Relaxed structures from a DFT study of O on C's site next to P on Si's site in SiC (P63mc)

They can include metastable forms and reference structures, such as a clean host or a free molecule. Learned potentials proposed many of the starting structures, and made any amorphous part.

A periodic cell (C199OPSi199, charge +3), relaxed in r2SCAN:
400
Lattice="15.3894 0 0 -7.6947 13.3276 0 0 0 20.1543" pbc="T T T"
Si 9.232 0.001 -0.001
Si 12.31 0.001 -0.001
Si -1.54 2.666 -0.002
Si 4.616 2.666 -0.001
Si 7.693 2.666 -0.001
Si 10.771 2.666 0
Si -3.079 5.332 -0.001
Si 0 5.332 0
Si 3.078 5.331 -0.001
Si 6.155 5.332 -0.001
Si 9.232 5.332 -0.001
Si -1.539 7.998 0
Si 1.54 7.996 0.001
Si 4.617 7.996 -0.001
Si 7.694 7.997 -0.001
Si -0.001 10.662 0
Si 3.078 10.662 0
C 3.075 0.002 1.89
C 6.153 0 1.891
C 9.23 0.001 1.89
C 12.308 0.002 1.889
C 15.386 0.002 1.888
C 1.537 2.667 1.889
C 4.615 2.666 1.891
C 7.692 2.666 1.891
C 10.77 2.667 1.89
C 13.848 2.668 1.889
C -3.08 5.334 1.89
C -0.002 5.333 1.89
C 3.077 5.332 1.89
C 6.154 5.332 1.89
C 9.232 5.333 1.891
C -4.619 7.999 1.891
C -1.542 8 1.893
C 1.537 7.998 1.892
C 4.616 7.997 1.89
C 7.694 7.998 1.891
C -3.082 10.665 1.892
C -0.005 10.663 1.893
C 3.075 10.663 1.89
C 6.153 10.663 1.889
C 9.231 10.664 1.89
Si -0.004 1.78 2.513
Si 3.075 1.78 2.513
Si 6.154 1.778 2.517
Si 9.232 1.779 2.516
Si 12.308 1.779 2.515
Si -1.542 4.444 2.515
Si 1.537 4.445 2.515
Si 4.615 4.444 2.516
Si 7.693 4.444 2.517
Si 10.77 4.444 2.516
Si -3.08 7.109 2.515
Si -0.002 7.11 2.516
Si 3.077 7.109 2.516
Si 6.154 7.109 2.516
Si 9.232 7.109 2.517
Si -4.621 9.775 2.512
Si -1.544 9.777 2.517
Si 1.536 9.774 2.516
Si 4.613 9.774 2.515
Si 7.69 9.775 2.513
Si -6.161 12.442 2.51
Si -3.081 12.442 2.512
Si -0.002 12.441 2.515
Si 3.075 12.441 2.515
Si 6.151 12.441 2.513
C -0.005 1.781 4.413
C 3.073 1.781 4.418
C 6.153 1.775 4.421
C 9.23 1.778 4.416
C 12.307 1.779 4.414
C -1.543 4.446 4.415
C 1.535 4.447 4.415
C 4.615 4.443 4.417
C 7.693 4.443 4.417
C 10.77 4.445 4.416
C -3.081 7.112 4.419
C -0.005 7.113 4.419
C 3.076 7.109 4.416
C 6.155 7.109 4.417
C 9.233 7.112 4.421
C -4.625 9.778 4.42
C -1.551 9.781 4.429
C 1.532 9.775 4.419
C 4.611 9.775 4.415
C 7.689 9.776 4.418
C -6.163 12.443 4.415
C -3.085 12.444 4.42
C -0.005 12.44 4.419
C 3.073 12.44 4.415
C 6.15 12.442 4.413
Si 3.067 0.008 5.017
Si 6.155 0.001 5.03
Si 9.232 0.003 5.032
Si 12.305 0.004 5.031
Si 15.377 0.007 5.026
Si 1.531 2.672 5.029
Si 4.615 2.669 5.032
Si 7.694 2.667 5.034
Si 10.77 2.667 5.033
Si 13.844 2.669 5.031
Si -0.004 5.334 5.031
Si 3.076 5.333 5.033
Si 6.155 5.332 5.034
Si 9.232 5.331 5.034
Si 12.308 5.331 5.032
Si -4.618 7.997 5.03
Si -1.543 7.998 5.03
Si 1.538 7.997 5.032
Si 4.615 7.998 5.033
Si 7.691 7.997 5.032
Si -3.093 10.671 5.021
Si -0.003 10.665 5.03
Si 3.074 10.665 5.031
Si 6.146 10.666 5.029
Si 9.222 10.667 5.017
C 3.063 0.009 6.939
C 9.228 0.001 6.929
C 12.303 0.003 6.926
C 15.377 0.007 6.924
C 1.531 2.673 6.925
C 4.613 2.663 6.929
C 7.691 2.664 6.93
C 10.768 2.668 6.927
C 13.844 2.671 6.926
C -3.081 5.336 6.929
C -0.004 5.338 6.927
C 3.077 5.331 6.927
C 6.155 5.332 6.928
C 9.233 5.335 6.93
C -4.613 8.006 6.943
C -1.544 8.006 6.938
C 1.539 7.997 6.928
C 4.616 7.997 6.927
C 7.695 8.002 6.929
C -0.011 10.662 6.938
C 3.07 10.663 6.928
C 6.145 10.665 6.925
C 9.219 10.671 6.939
C -1.545 13.32 6.943
C -3.112 10.682 6.968
Si 1.512 0.908 7.543
Si 4.615 0.894 7.544
Si -1.544 6.218 7.548
Si -3.075 8.895 7.528
Si 0.01 8.88 7.549
Si 9.228 8.884 7.544
Si -1.546 11.544 7.528
Si -4.664 11.578 7.472
Si 1.538 11.556 7.548
Si 7.664 11.565 7.543
Si 7.696 0.891 7.554
Si 10.768 0.893 7.554
Si 13.835 0.897 7.552
Si -0.01 3.561 7.551
Si 3.073 3.557 7.552
Si 6.155 3.555 7.553
Si 9.232 3.555 7.555
Si 12.305 3.556 7.554
Si 1.54 6.218 7.553
Si 4.616 6.22 7.554
Si 7.693 6.22 7.553
Si 10.771 6.217 7.554
Si 3.08 8.885 7.553
Si 6.151 8.887 7.552
Si 4.606 11.556 7.551
C 4.597 0.846 9.445
C 1.516 0.898 9.445
C 9.261 8.923 9.445
C 7.675 11.566 9.445
O -4.84 11.68 9.356
C 7.68 0.872 9.455
C 10.763 0.891 9.453
C 13.837 0.896 9.451
C 3.075 3.548 9.451
C 6.151 3.545 9.452
C -0.01 3.56 9.45
C 9.23 3.556 9.453
C 12.305 3.561 9.453
C -1.546 6.223 9.451
C 1.543 6.213 9.453
C 4.619 6.218 9.452
C 7.7 6.228 9.451
C 10.78 6.24 9.455
C -3.066 8.944 9.48
C 0.017 8.875 9.456
C 3.085 8.885 9.453
C 6.16 8.891 9.451
C -1.584 11.512 9.48
C 1.532 11.555 9.451
C 4.606 11.556 9.45
Si 6.15 0.022 10.105
Si 9.234 0.006 10.085
Si 12.301 0.006 10.079
Si 15.361 0.017 10.083
Si 3.033 0.082 10.075
Si 1.528 2.686 10.079
Si 4.611 2.671 10.079
Si 7.692 2.667 10.08
Si 10.768 2.668 10.08
Si 13.84 2.672 10.079
Si 0.009 5.327 10.082
Si 3.085 5.328 10.078
Si 6.155 5.331 10.078
Si 9.231 5.333 10.08
Si 12.306 5.327 10.085
Si -1.461 7.952 10.109
Si 1.57 7.979 10.083
Si 4.623 7.992 10.078
Si 7.687 7.999 10.079
Si 10.751 7.99 10.105
Si 0.078 10.618 10.109
Si 3.086 10.656 10.082
Si 6.133 10.662 10.079
Si 9.141 10.66 10.075
P -2.772 10.486 10.207
C -6.13 10.68 11.929
C -3.062 10.653 11.906
C -4.619 13.296 11.929
C 12.311 0.001 11.965
C 15.386 0.002 11.963
C -1.54 2.666 11.965
C 1.539 2.66 11.962
C 4.618 2.657 11.961
C 7.697 2.663 11.965
C 10.773 2.666 11.966
C -3.075 5.33 11.967
C 0.004 5.324 11.966
C 3.082 5.327 11.965
C 6.16 5.329 11.964
C 9.237 5.33 11.965
C -4.611 7.991 11.969
C -1.526 7.984 11.974
C 1.547 7.992 11.969
C 4.623 7.996 11.965
C 7.703 8 11.961
C 0.018 10.657 11.974
C 3.086 10.662 11.966
C 6.16 10.665 11.962
C -1.531 13.325 11.969
C 1.541 13.326 11.967
Si -0.005 1.781 12.603
Si 3.078 1.784 12.593
Si 6.163 1.789 12.607
Si 9.238 1.779 12.604
Si 12.311 1.778 12.603
Si -1.537 4.437 12.605
Si 1.546 4.439 12.604
Si 4.621 4.443 12.6
Si 7.697 4.442 12.602
Si 10.773 4.438 12.604
Si -3.073 7.09 12.612
Si 0.026 7.086 12.615
Si 3.09 7.101 12.605
Si 6.157 7.105 12.6
Si 9.227 7.096 12.607
Si -4.637 9.745 12.593
Si -1.458 9.727 12.634
Si 1.571 9.762 12.616
Si 4.624 9.769 12.604
Si 7.688 9.77 12.593
Si -6.17 12.447 12.601
Si 0.018 12.445 12.612
Si 3.084 12.44 12.605
Si 6.15 12.442 12.603
Si -3.063 12.471 12.593
C 0 1.776 14.491
C 3.08 1.767 14.48
C 6.158 1.774 14.491
C 9.235 1.776 14.494
C 12.312 1.777 14.493
C -1.537 4.442 14.494
C 1.542 4.439 14.492
C 4.62 4.439 14.49
C 7.697 4.441 14.492
C 10.774 4.442 14.494
C -3.074 7.106 14.493
C 0.006 7.105 14.498
C 3.083 7.105 14.494
C 6.161 7.108 14.49
C 9.238 7.108 14.491
C -4.608 9.778 14.469
C -1.538 9.773 14.493
C 1.545 9.77 14.498
C 4.622 9.772 14.492
C 7.704 9.777 14.48
C -6.155 12.439 14.482
C -3.077 12.43 14.469
C 0.004 12.437 14.493
C 3.08 12.438 14.494
C 6.157 12.439 14.491
Si 6.162 0.001 15.118
Si 9.241 0.002 15.124
Si 12.313 0.001 15.122
Si 15.386 0.002 15.119
Si -1.54 2.664 15.122
Si 1.538 2.663 15.118
Si 4.619 2.664 15.118
Si 7.699 2.666 15.122
Si 10.775 2.664 15.122
Si 0.003 5.324 15.125
Si 3.082 5.328 15.122
Si 6.159 5.329 15.12
Si 9.236 5.327 15.122
Si 12.313 5.324 15.124
Si -4.614 7.991 15.118
Si -1.535 7.982 15.127
Si 1.548 7.992 15.128
Si 4.622 7.995 15.122
Si 7.697 7.995 15.118
Si -6.155 10.665 15.115
Si -3.078 10.663 15.12
Si 0.015 10.666 15.127
Si 3.086 10.663 15.125
Si 6.158 10.664 15.118
Si -4.619 13.326 15.115
C 0.002 -0.001 17.002
C 9.234 -0.001 17.006
C 12.312 0 17.006
C -1.538 2.665 17.006
C 1.541 2.664 17.002
C 4.616 2.664 17.002
C 7.695 2.665 17.005
C 10.773 2.665 17.006
C -3.077 5.331 17.006
C 0.002 5.33 17.007
C 3.08 5.33 17.005
C 6.157 5.331 17.004
C 9.234 5.331 17.005
C -4.615 7.999 17
C -1.537 7.997 17.006
C 1.541 7.995 17.009
C 4.619 7.996 17.005
C 7.696 7.998 17.001
C -6.152 10.661 16.997
C -3.077 10.662 16.998
C 0 10.66 17.006
C 3.08 10.661 17.007
C 6.159 10.661 17.002
C -4.614 13.325 16.997
C -1.54 13.325 17
Si 1.539 0.888 17.634
Si 4.617 0.889 17.635
Si 7.696 0.889 17.637
Si 10.774 0.889 17.639
Si 13.851 0.889 17.637
Si 0.001 3.552 17.638
Si 3.079 3.553 17.637
Si 6.156 3.554 17.637
Si 9.234 3.554 17.639
Si 12.312 3.553 17.639
Si -1.538 6.216 17.64
Si 1.541 6.217 17.64
Si 4.618 6.219 17.638
Si 7.695 6.219 17.637
Si 10.773 6.219 17.637
Si -3.077 8.884 17.637
Si 0.004 8.883 17.64
Si 3.081 8.884 17.64
Si 6.157 8.885 17.637
Si 9.233 8.885 17.635
Si -4.617 11.551 17.635
Si -1.538 11.551 17.637
Si 1.542 11.551 17.64
Si 4.619 11.551 17.638
Si 7.695 11.55 17.634
C 1.539 0.888 19.528
C 4.616 0.888 19.529
C 7.693 0.888 19.53
C 10.771 0.889 19.532
C 13.85 0.889 19.53
C 0 3.554 19.531
C 3.078 3.554 19.531
C 6.154 3.554 19.531
C 9.232 3.555 19.532
C 12.311 3.555 19.532
C -1.539 6.221 19.533
C 1.539 6.22 19.533
C 4.617 6.22 19.531
C 7.694 6.221 19.531
C 10.772 6.222 19.53
C -3.078 8.887 19.53
C 0 8.885 19.533
C 3.078 8.885 19.533
C 6.156 8.885 19.531
C 9.233 8.886 19.529
C -4.617 11.551 19.528
C -1.54 11.55 19.53
C 1.537 11.55 19.533
C 4.617 11.551 19.531
C 7.695 11.551 19.528
Si -0.001 0.001 20.15
Si 3.077 0.001 20.15
Si 6.154 0.001 20.152
Si 1.539 2.666 20.152
Si -4.618 7.997 20.152
Si -6.157 10.663 20.15
Si -3.079 10.663 20.152
Si 6.155 10.662 20.152

A periodic cell (C199OPSi199, charge +2, net moment 1 μB), relaxed in r2SCAN:
400
Lattice="15.3894 0 0 -7.6947 13.3276 0 0 0 20.1543" pbc="T T T"
Si 6.154 0 -0.001
Si 9.232 0 0
Si 12.31 0.001 -0.002
Si -1.54 2.666 -0.002
Si 7.693 2.666 -0.001
Si 10.771 2.666 -0.001
Si -3.079 5.332 0
Si 0 5.331 0
Si 3.078 5.331 -0.001
Si 6.155 5.331 -0.002
Si 9.232 5.332 -0.001
Si -4.618 7.998 -0.001
Si -1.539 7.998 0.002
Si 1.54 7.996 0.002
Si 4.617 7.996 -0.001
Si -3.079 10.663 -0.001
Si -0.001 10.662 0.002
Si 3.078 10.662 0
C 3.075 0.002 1.89
C 6.152 0.001 1.892
C 9.23 0.001 1.891
C 12.308 0.002 1.888
C 15.385 0.002 1.886
C 1.536 2.668 1.888
C 4.615 2.666 1.889
C 7.692 2.666 1.89
C 10.769 2.667 1.889
C 13.847 2.668 1.888
C -3.081 5.334 1.891
C -0.003 5.334 1.891
C 3.077 5.332 1.889
C 6.154 5.332 1.889
C 9.232 5.333 1.89
C -4.619 8 1.892
C -1.543 8.001 1.896
C 1.536 7.998 1.892
C 4.615 7.997 1.889
C 7.693 7.998 1.889
C -3.083 10.665 1.893
C -0.006 10.663 1.896
C 3.074 10.663 1.891
C 6.152 10.664 1.888
C 9.23 10.664 1.89
Si -0.004 1.781 2.514
Si 3.074 1.781 2.513
Si 6.153 1.778 2.518
Si 9.231 1.779 2.518
Si 12.308 1.779 2.516
Si -1.542 4.445 2.517
Si 1.536 4.446 2.516
Si 4.615 4.444 2.517
Si 7.693 4.444 2.517
Si 10.77 4.444 2.518
Si -3.081 7.11 2.519
Si -0.003 7.111 2.519
Si 3.076 7.109 2.517
Si 6.153 7.109 2.517
Si 9.232 7.11 2.518
Si -4.621 9.776 2.516
Si -1.546 9.778 2.524
Si 1.535 9.775 2.519
Si 4.612 9.774 2.516
Si 7.689 9.775 2.513
Si -6.162 12.443 2.511
Si -3.082 12.442 2.516
Si -0.003 12.441 2.519
Si 3.074 12.441 2.517
Si 6.151 12.441 2.514
C -0.006 1.782 4.412
C 3.071 1.784 4.414
C 6.152 1.776 4.42
C 9.23 1.778 4.416
C 12.307 1.78 4.414
C -1.543 4.447 4.415
C 1.534 4.449 4.413
C 4.614 4.444 4.416
C 7.693 4.444 4.416
C 10.77 4.445 4.416
C -3.082 7.113 4.42
C -0.006 7.115 4.419
C 3.074 7.11 4.416
C 6.153 7.11 4.416
C 9.232 7.112 4.42
C -4.626 9.779 4.423
C -1.555 9.783 4.436
C 1.53 9.776 4.419
C 4.609 9.774 4.413
C 7.686 9.776 4.414
C -6.165 12.445 4.413
C -3.087 12.444 4.423
C -0.006 12.44 4.42
C 3.072 12.441 4.415
C 6.148 12.442 4.412
Si 3.066 0.011 5.018
Si 6.154 0.001 5.035
Si 9.23 0.003 5.035
Si 12.303 0.004 5.033
Si 15.376 0.008 5.027
Si 1.53 2.675 5.029
Si 4.614 2.669 5.033
Si 7.693 2.667 5.035
Si 10.768 2.668 5.035
Si 13.843 2.671 5.033
Si -0.005 5.336 5.034
Si 3.075 5.334 5.034
Si 6.154 5.332 5.035
Si 9.232 5.332 5.035
Si 12.307 5.333 5.035
Si -4.619 7.998 5.035
Si -1.545 7.999 5.039
Si 1.536 7.998 5.036
Si 4.613 7.998 5.034
Si 7.69 7.998 5.033
Si -3.097 10.673 5.041
Si -0.005 10.666 5.039
Si 3.071 10.664 5.034
Si 6.144 10.665 5.029
Si 9.218 10.667 5.018
C 3.058 0.017 6.929
C 9.226 0 6.929
C 12.301 0.004 6.926
C 15.374 0.009 6.923
C 1.529 2.678 6.922
C 4.611 2.664 6.928
C 7.69 2.664 6.929
C 10.767 2.669 6.927
C 13.842 2.673 6.926
C -3.082 5.337 6.929
C -0.005 5.34 6.927
C 3.076 5.332 6.927
C 6.155 5.332 6.928
C 9.233 5.335 6.929
C -4.615 8.006 6.94
C -1.546 8.008 6.94
C 1.537 7.998 6.929
C 4.615 7.997 6.927
C 7.693 8.002 6.928
C -0.013 10.663 6.94
C 3.068 10.662 6.927
C 6.14 10.665 6.922
C 9.209 10.671 6.929
C -1.546 13.321 6.94
C -3.122 10.687 6.99
Si 1.509 0.914 7.543
Si 4.613 0.891 7.543
Si 9.229 8.887 7.543
Si -4.685 11.59 7.482
Si 7.658 11.564 7.543
Si 7.693 0.89 7.556
Si 10.765 0.893 7.556
Si 13.832 0.899 7.553
Si -0.011 3.564 7.553
Si 3.072 3.558 7.553
Si 6.154 3.554 7.554
Si 9.23 3.556 7.556
Si 12.304 3.559 7.556
Si -1.543 6.221 7.556
Si 1.539 6.22 7.556
Si 4.616 6.22 7.555
Si 7.693 6.221 7.554
Si 10.771 6.22 7.556
Si -3.079 8.892 7.556
Si 0.005 8.882 7.56
Si 3.078 8.885 7.556
Si 6.149 8.888 7.553
Si -1.546 11.548 7.556
Si 1.536 11.553 7.556
Si 4.602 11.555 7.553
O -4.975 11.757 9.291
C 4.591 0.84 9.442
C 1.503 0.917 9.444
C 13.831 0.9 9.45
C 9.263 8.932 9.442
C 7.652 11.568 9.444
C 7.68 0.873 9.455
C 10.761 0.893 9.453
C 3.075 3.548 9.451
C 6.15 3.543 9.451
C -0.011 3.562 9.45
C 9.228 3.557 9.453
C 12.302 3.562 9.453
C -1.536 6.213 9.455
C 1.544 6.213 9.454
C 4.62 6.218 9.452
C 7.701 6.23 9.451
C 10.779 6.24 9.455
C -3.034 8.893 9.488
C 0.019 8.874 9.461
C 3.086 8.884 9.454
C 6.159 8.891 9.451
C -1.523 11.509 9.488
C 1.546 11.551 9.455
C 4.605 11.557 9.45
Si 6.151 0 10.096
Si 9.233 0 10.083
Si 12.298 0.005 10.078
Si 15.355 0.02 10.079
Si 3.016 0.081 10.062
Si 1.523 2.691 10.078
Si 4.609 2.663 10.076
Si 7.692 2.663 10.079
Si 10.767 2.669 10.079
Si 13.839 2.675 10.078
Si -3.078 5.332 10.083
Si 0.007 5.328 10.081
Si 3.084 5.328 10.078
Si 6.156 5.331 10.077
Si 9.234 5.335 10.079
Si -4.62 8.001 10.096
Si -1.481 7.959 10.102
Si 1.562 7.983 10.083
Si 4.622 7.992 10.078
Si 7.693 8.005 10.076
Si 0.062 10.631 10.102
Si 3.084 10.658 10.081
Si 6.126 10.663 10.078
Si 9.133 10.676 10.062
P -2.842 10.526 10.185
C -6.127 10.682 11.92
C -4.62 13.293 11.92
C 12.31 0.001 11.965
C 15.385 0.003 11.961
C -1.541 2.667 11.965
C 1.539 2.661 11.962
C 4.619 2.654 11.959
C 7.697 2.662 11.965
C 10.772 2.666 11.966
C -3.075 5.331 11.968
C 0.007 5.324 11.968
C 3.084 5.325 11.965
C 6.161 5.328 11.963
C 9.238 5.331 11.965
C -4.608 7.995 11.967
C -1.519 7.982 11.978
C 1.551 7.989 11.971
C 4.625 7.994 11.965
C 7.705 8 11.959
C -3.026 10.632 11.958
C 0.022 10.653 11.978
C 3.088 10.66 11.968
C 6.16 10.664 11.962
C -1.533 13.321 11.967
C 1.541 13.325 11.968
Si -0.005 1.781 12.6
Si 3.079 1.777 12.586
Si 6.162 1.779 12.601
Si 9.237 1.776 12.602
Si 12.31 1.778 12.601
Si -1.535 4.44 12.603
Si 1.546 4.439 12.602
Si 4.622 4.44 12.597
Si 7.699 4.44 12.599
Si 10.775 4.44 12.602
Si -3.067 7.097 12.608
Si 0.022 7.091 12.612
Si 3.09 7.101 12.603
Si 6.161 7.105 12.597
Si 9.235 7.102 12.601
Si -1.476 9.737 12.635
Si -4.616 9.758 12.588
Si 1.565 9.763 12.612
Si 4.624 9.769 12.602
Si 7.695 9.773 12.586
Si -6.167 12.446 12.594
Si -3.064 12.447 12.588
Si 0.015 12.435 12.608
Si 3.082 12.437 12.603
Si 6.15 12.441 12.6
C 0.001 1.776 14.49
C 3.081 1.765 14.477
C 6.159 1.772 14.49
C 9.236 1.775 14.493
C 12.313 1.776 14.493
C -1.535 4.441 14.494
C 1.545 4.438 14.493
C 4.622 4.437 14.489
C 7.699 4.44 14.491
C 10.776 4.442 14.493
C -3.071 7.107 14.495
C 0.009 7.102 14.5
C 3.086 7.104 14.494
C 6.163 7.107 14.489
C 9.24 7.108 14.49
C -4.607 9.777 14.473
C -1.526 9.766 14.506
C 1.549 9.768 14.5
C 4.624 9.771 14.493
C 7.707 9.777 14.477
C -6.154 12.438 14.48
C -3.076 12.429 14.473
C 0.005 12.434 14.495
C 3.081 12.437 14.494
C 6.157 12.439 14.49
Si -0.001 0.001 15.116
Si 9.239 -0.001 15.121
Si 12.313 0 15.119
Si -1.539 2.664 15.119
Si 1.541 2.661 15.114
Si 4.62 2.661 15.114
Si 7.699 2.664 15.119
Si 10.775 2.664 15.12
Si -3.074 5.326 15.121
Si 0.005 5.324 15.123
Si 3.083 5.327 15.119
Si 6.16 5.328 15.116
Si 9.237 5.328 15.119
Si -4.611 7.993 15.115
Si -1.53 7.985 15.129
Si 1.549 7.991 15.125
Si 4.623 7.994 15.119
Si 7.7 7.996 15.114
Si -6.151 10.664 15.112
Si -3.07 10.658 15.118
Si 0.015 10.66 15.129
Si 3.086 10.661 15.123
Si 6.161 10.663 15.114
Si -4.616 13.322 15.112
Si -1.533 13.325 15.115
C 12.313 -0.001 17.005
C -1.537 2.665 17.005
C 1.542 2.662 17.001
C 4.617 2.662 17
C 7.695 2.664 17.004
C 10.774 2.665 17.006
C -3.076 5.331 17.007
C 0.003 5.328 17.008
C 3.081 5.329 17.005
C 6.158 5.33 17.003
C 9.235 5.331 17.004
C -4.614 7.999 17
C -1.535 7.994 17.01
C 1.543 7.994 17.009
C 4.62 7.995 17.005
C 7.698 7.998 17
C -6.151 10.661 16.997
C -3.075 10.66 17
C 0.004 10.66 17.01
C 3.082 10.661 17.008
C 6.16 10.661 17.001
C -7.692 13.326 17.001
C -4.614 13.324 16.997
C -1.539 13.324 17
C 1.54 13.326 17.007
Si 1.541 0.887 17.633
Si 4.618 0.887 17.633
Si 7.696 0.888 17.636
Si 10.774 0.888 17.638
Si 13.851 0.888 17.635
Si 0.002 3.552 17.636
Si 3.08 3.552 17.635
Si 6.157 3.553 17.634
Si 9.235 3.554 17.637
Si 12.312 3.553 17.638
Si -1.536 6.216 17.641
Si 1.542 6.217 17.639
Si 4.619 6.218 17.636
Si 7.696 6.219 17.634
Si 10.774 6.219 17.636
Si -3.075 8.883 17.637
Si 0.005 8.883 17.642
Si 3.082 8.884 17.639
Si 6.158 8.884 17.635
Si 9.235 8.885 17.633
Si -4.614 11.549 17.634
Si -1.536 11.549 17.637
Si 7.697 11.55 17.633
Si 1.543 11.55 17.641
Si 4.62 11.55 17.636
C 1.539 0.888 19.528
C 4.616 0.888 19.529
C 7.693 0.888 19.531
C 10.771 0.889 19.532
C 13.85 0.889 19.53
C 0 3.554 19.531
C 3.078 3.554 19.53
C 6.155 3.554 19.529
C 9.232 3.555 19.531
C 12.311 3.555 19.532
C -1.539 6.221 19.535
C 1.539 6.219 19.533
C 4.617 6.22 19.531
C 7.694 6.221 19.529
C 10.772 6.222 19.531
C -3.078 8.886 19.532
C 0 8.885 19.535
C 3.078 8.885 19.533
C 6.156 8.885 19.53
C 9.234 8.886 19.529
C -4.617 11.551 19.529
C -1.54 11.55 19.532
C 1.538 11.55 19.535
C 4.617 11.551 19.531
C 7.695 11.551 19.528
Si -0.001 0.001 20.15
Si 3.077 0.001 20.151
Si 1.539 2.666 20.151
Si 4.616 2.666 20.152
Si 7.694 7.997 20.152
Si -6.157 10.662 20.151
Si 6.155 10.662 20.151
